Relaxed structures from a DFT study of SiH3(NEt2) adsorbed on a free monolayer of MoS2

They can include metastable forms and reference structures, such as a clean host or a free molecule. Learned potentials proposed many of the starting structures, and made any amorphous part.

A slab (C4H13Mo16NS32Si), relaxed in r2SCAN+rVV10 with the first atom held:
67
Lattice="12.6927 0 0 -6.3464 10.9922 0 0 0 24" pbc="T T F"
S 1.587 0.916 5
S 4.759 0.915 5.002
S 7.932 0.915 5.001
S 11.106 0.916 5
S -0.001 3.663 5.001
S 3.172 3.661 5
S 6.347 3.661 5
S 9.519 3.662 5.001
S -1.587 6.41 5
S 1.584 6.409 4.998
S 4.758 6.409 4.993
S 7.935 6.409 4.997
S -3.172 9.159 4.999
S -0.001 9.159 5
S 3.172 9.159 4.997
S 6.346 9.159 4.995
Mo 6.346 7.325 6.548
Mo 0 1.83 6.556
Mo 3.173 1.831 6.557
Mo 6.346 1.83 6.557
Mo 9.519 1.83 6.556
Mo -1.587 4.578 6.556
Mo 1.586 4.579 6.555
Mo 4.759 4.579 6.552
Mo 7.933 4.578 6.555
Mo -3.173 7.327 6.554
Mo -0.001 7.327 6.554
Mo 3.173 7.326 6.551
Mo -4.761 10.074 6.552
Mo -1.587 10.075 6.556
Mo 1.586 10.074 6.554
Mo 4.759 10.074 6.553
S 1.585 0.912 8.111
S 4.759 0.914 8.113
S 7.934 0.912 8.112
S 11.106 0.914 8.11
S 0 3.663 8.111
S 3.174 3.665 8.112
S 6.345 3.664 8.111
S 9.519 3.663 8.112
S -1.587 6.411 8.111
S 1.586 6.412 8.109
S 4.76 6.413 8.101
S 7.932 6.412 8.108
S -3.176 9.158 8.111
S 0.001 9.158 8.111
S 3.174 9.156 8.106
S 6.345 9.153 8.103
H 6.037 5.903 10.596
H 4.028 10.138 10.727
H 5.783 10.188 10.745
H 3.441 6.191 10.906
H 6.993 8.227 10.85
H 2.391 8.364 11.183
N 4.957 8.349 11.26
C 4.908 9.811 11.29
C 6.35 6.303 11.562
Si 3.504 7.488 11.625
C 6.281 7.819 11.582
H 7.374 5.978 11.747
H 5.718 5.858 12.335
H 11.205 0.526 12.617
H 6.616 8.174 12.569
C 4.87 10.428 12.685
H 3.304 7.183 13.075
H 3.973 10.116 13.224
H 5.739 10.141 13.278

A slab (C4H13Mo16NS32Si), relaxed in r2SCAN+rVV10 with the first atom held:
67
Lattice="12.6927 0 0 -6.3464 10.9922 0 0 0 24" pbc="T T F"
S 1.587 0.916 5
S 4.759 0.916 5
S 7.931 0.917 4.995
S 11.107 0.917 4.992
S 0 3.666 4.999
S 3.173 3.666 5.001
S 6.346 3.667 4.999
S 9.52 3.668 4.997
S -1.587 6.415 5.002
S 1.585 6.413 5.001
S 4.761 6.413 5.001
S 7.934 6.414 5.002
S -3.173 9.161 5.003
S -0.002 9.161 5.001
S 3.172 9.16 4.996
S 6.349 9.16 4.999
Mo 9.521 1.833 6.548
Mo 4.76 10.078 6.549
Mo -0.001 1.832 6.552
Mo 3.173 1.834 6.555
Mo 6.346 1.835 6.552
Mo -1.587 4.582 6.554
Mo 1.587 4.582 6.556
Mo 4.76 4.582 6.556
Mo 7.933 4.581 6.555
Mo -3.173 7.33 6.558
Mo 0 7.33 6.557
Mo 3.173 7.329 6.554
Mo 6.347 7.33 6.557
Mo -4.76 10.078 6.557
Mo -1.586 10.078 6.557
Mo 1.587 10.078 6.552
S 1.586 0.919 8.11
S 4.761 0.919 8.111
S 7.935 0.921 8.103
S 11.102 0.915 8.102
S -0.002 3.664 8.109
S 3.173 3.665 8.111
S 6.347 3.664 8.111
S 9.521 3.662 8.108
S -1.586 6.412 8.113
S 1.587 6.414 8.112
S 4.759 6.414 8.112
S 7.933 6.412 8.113
S -3.173 9.162 8.113
S 0.003 9.164 8.112
S 3.174 9.163 8.107
S 6.343 9.164 8.111
H -0.161 0.646 10.621
H 2.026 10.763 10.647
H 4.466 10.16 10.731
H -0.441 2.366 10.827
H 8.309 2.348 11.07
C -0.598 1.392 11.299
N 10.66 1.138 11.376
H 10.312 3.672 11.44
C 2.506 10.428 11.569
C 3.994 10.718 11.554
H 2.34 9.354 11.666
Si 9.597 2.423 11.806
H 2.006 10.916 12.41
H 1.206 1.519 12.487
H 4.44 10.33 12.482
C 0.136 1.353 12.635
H 0.016 0.39 13.133
H -0.237 2.13 13.305
H 9.25 2.498 13.258

A slab (C4H13Mo16NS32Si), relaxed in r2SCAN+rVV10 with the first atom held:
67
Lattice="12.6927 0 0 -6.3464 10.9922 0 0 0 24" pbc="T T F"
S 1.587 0.916 5
S 4.759 0.917 4.997
S 7.932 0.914 4.994
S 11.109 0.914 4.995
S 0 3.664 4.999
S 3.173 3.664 5
S 6.346 3.664 4.998
S 9.521 3.664 4.995
S -1.585 6.412 4.999
S 1.588 6.411 4.998
S 4.761 6.41 4.998
S 7.935 6.412 4.998
S -3.173 9.159 4.997
S 0.001 9.159 4.996
S 3.175 9.159 4.997
S 6.347 9.159 4.997
Mo 9.52 1.829 6.547
Mo 0 1.831 6.554
Mo 3.174 1.832 6.555
Mo 6.347 1.831 6.552
Mo -1.586 4.579 6.554
Mo 1.587 4.58 6.555
Mo 4.761 4.58 6.555
Mo 7.933 4.579 6.552
Mo -3.172 7.328 6.554
Mo 0.003 7.329 6.554
Mo 3.175 7.327 6.552
Mo 6.347 7.328 6.553
Mo -4.76 10.076 6.553
Mo -1.585 10.076 6.55
Mo 1.587 10.075 6.551
Mo 4.761 10.075 6.553
S 1.586 0.915 8.11
S 4.761 0.915 8.108
S 7.935 0.915 8.106
S 11.105 0.915 8.107
S -0.001 3.663 8.111
S 3.173 3.664 8.111
S 6.348 3.663 8.109
S 9.518 3.656 8.101
S -1.581 6.415 8.107
S 1.59 6.412 8.109
S 4.761 6.412 8.109
S 7.933 6.411 8.109
S -3.172 9.162 8.106
S 0.001 9.162 8.108
S 3.173 9.16 8.107
S 6.347 9.159 8.109
H -3.108 5.542 10.362
H -1.819 4.409 10.712
H 0.063 7.491 10.713
H -4.108 7.436 11.075
H -2.694 8.493 11.051
C -2.563 5.056 11.187
H 0.452 5.162 11.17
H 8.725 3.434 11.327
Si -0.193 6.391 11.697
C -3.401 7.978 11.706
C 9.153 4.199 11.979
N -1.846 6.034 11.994
H -3.963 8.732 12.261
H 8.325 4.788 12.377
C -2.666 7.042 12.66
H 9.657 3.706 12.812
H 0.436 6.824 12.973
H -3.384 6.548 13.324
H -2.009 7.628 13.311
